Relaxed crystal structures

CaZrSiO5 (C2/c), relaxed in r2SCAN:
{"group": "C2/c", "cell": {"a": 6.743, "b": 8.947, "c": 7.382, "beta": 113.15}, "sites": [["Ca", "4e", 0, 0.1647, 0.25], ["Zr", "4b", 0, 0.5, 0], ["Si", "4e", 0, 0.1793, 0.75], ["O", "4e", 0, 0.5882, 0.75], ["O", "8f", 0.1733, 0.0658, 0.9074], ["O", "8f", 0.3918, 0.2146, 0.3681]]}

CaZrSiO5 (P-1), relaxed in r2SCAN:
{"group": "P-1", "cell": {"a": 5.528, "b": 5.636, "c": 7.413, "alpha": 103.78, "beta": 103.06, "gamma": 106.36}, "sites": [["Ca", "2i", 0.8495, 0.1751, 0.2048], ["Zr", "1e", 0.5, 0.5, 0], ["Zr", "1h", 0.5, 0.5, 0.5], ["Si", "2i", 0.814, 0.1756, 0.7561], ["O", "2i", 0.3941, 0.5722, 0.7465], ["O", "2i", 0.0972, 0.2481, 0.9277], ["O", "2i", 0.7693, 0.8896, 0.6113], ["O", "2i", 0.1883, 0.6104, 0.3572], ["O", "2i", 0.4076, 0.834, 0.1267]]}

CaSnSiO5 (P-1), relaxed in r2SCAN:
{"group": "P-1", "cell": {"a": 5.522, "b": 5.598, "c": 7.18, "alpha": 104.27, "beta": 103.14, "gamma": 106.28}, "sites": [["Ca", "2i", 0.8457, 0.1701, 0.2238], ["Sn", "1e", 0.5, 0.5, 0], ["Sn", "1h", 0.5, 0.5, 0.5], ["Si", "2i", 0.8145, 0.1782, 0.7494], ["O", "2i", 0.406, 0.5821, 0.7499], ["O", "2i", 0.1007, 0.2487, 0.9227], ["O", "2i", 0.7653, 0.8874, 0.5971], ["O", "2i", 0.1831, 0.6099, 0.3718], ["O", "2i", 0.4072, 0.8289, 0.1305]]}

CaCrSiO5 (C2/c), relaxed in r2SCAN:
{"group": "C2/c", "cell": {"a": 6.504, "b": 8.608, "c": 6.855, "beta": 113.64}, "sites": [["Ca", "4e", 0, 0.1688, 0.25], ["Cr", "4b", 0, 0.5, 0], ["Si", "4e", 0, 0.1831, 0.75], ["O", "4e", 0, 0.5579, 0.75], ["O", "8f", 0.1874, 0.0654, 0.9124], ["O", "8f", 0.3972, 0.2111, 0.3879]]}
